Relaxed surfaces of VGe2O6 (P42/mnm)

Miller indices refer to the conventional cell with roughly a = 4.5 Å, c = 8.6 Å. A slab's termination, or an adsorbate's site, needn't be the most stable one. Unless it was free, the lattice is the bulk crystal's, which may come from another functional.

A (110) slab with O2H added as an adsorbate (Ge12HO38V6, net moment 3 μB), relaxed in r2SCAN+U with the first 18 atoms held:
57
Lattice="6.2477 0 0 0 8.7434 0 0 0 23.2625" pbc="T T F"
O 6.245 2.992 6.02
O 6.237 5.756 6.02
O 6.241 0.003 6.089
V 6.241 4.374 6.979
O 1.912 1.573 7.063
O 4.321 1.576 7.053
O 1.959 4.374 7.112
O 4.274 4.375 7.111
O 1.912 7.172 7.053
O 4.321 7.176 7.063
Ge 6.24 1.449 7.196
Ge 6.241 7.3 7.195
V 3.117 0.002 7.268
Ge 3.118 2.917 7.384
Ge 3.116 5.832 7.383
O 6.241 0.003 8.5
O 6.24 2.902 8.466
O 6.241 5.845 8.465
O 3.11 0.003 9.158
O 3.111 2.87 9.18
O 3.109 5.879 9.179
V 6.235 0.002 10.356
Ge 3.111 1.396 10.446
O 1.22 1.486 10.41
O 5.004 1.482 10.384
Ge 6.232 2.912 10.357
O 1.217 4.371 10.371
V 3.116 4.374 10.351
O 5.009 4.378 10.355
Ge 6.241 5.835 10.356
O 1.221 7.266 10.402
O 5.007 7.26 10.392
Ge 3.117 7.352 10.442
O 3.122 0 11.645
O 3.141 2.899 11.579
O 3.109 5.852 11.578
O 6.203 0.003 12.332
O 6.195 2.934 12.276
O 6.242 5.813 12.28
Ge 3.098 2.909 13.36
Ge 3.118 5.846 13.356
Ge 6.231 1.501 13.476
Ge 6.232 7.248 13.48
O 1.873 1.572 13.568
O 1.948 4.38 13.637
O 4.348 7.174 13.645
O 4.303 1.558 13.73
O 4.265 4.376 13.656
O 1.896 7.193 13.676
V 6.231 4.376 13.784
V 3.119 0 14.021
O 6.235 0.004 14.728
O 6.241 2.975 14.723
O 6.242 5.766 14.733
H 0.773 0.022 15.337
O 2.404 0.444 15.724
O 3.451 8.244 15.685
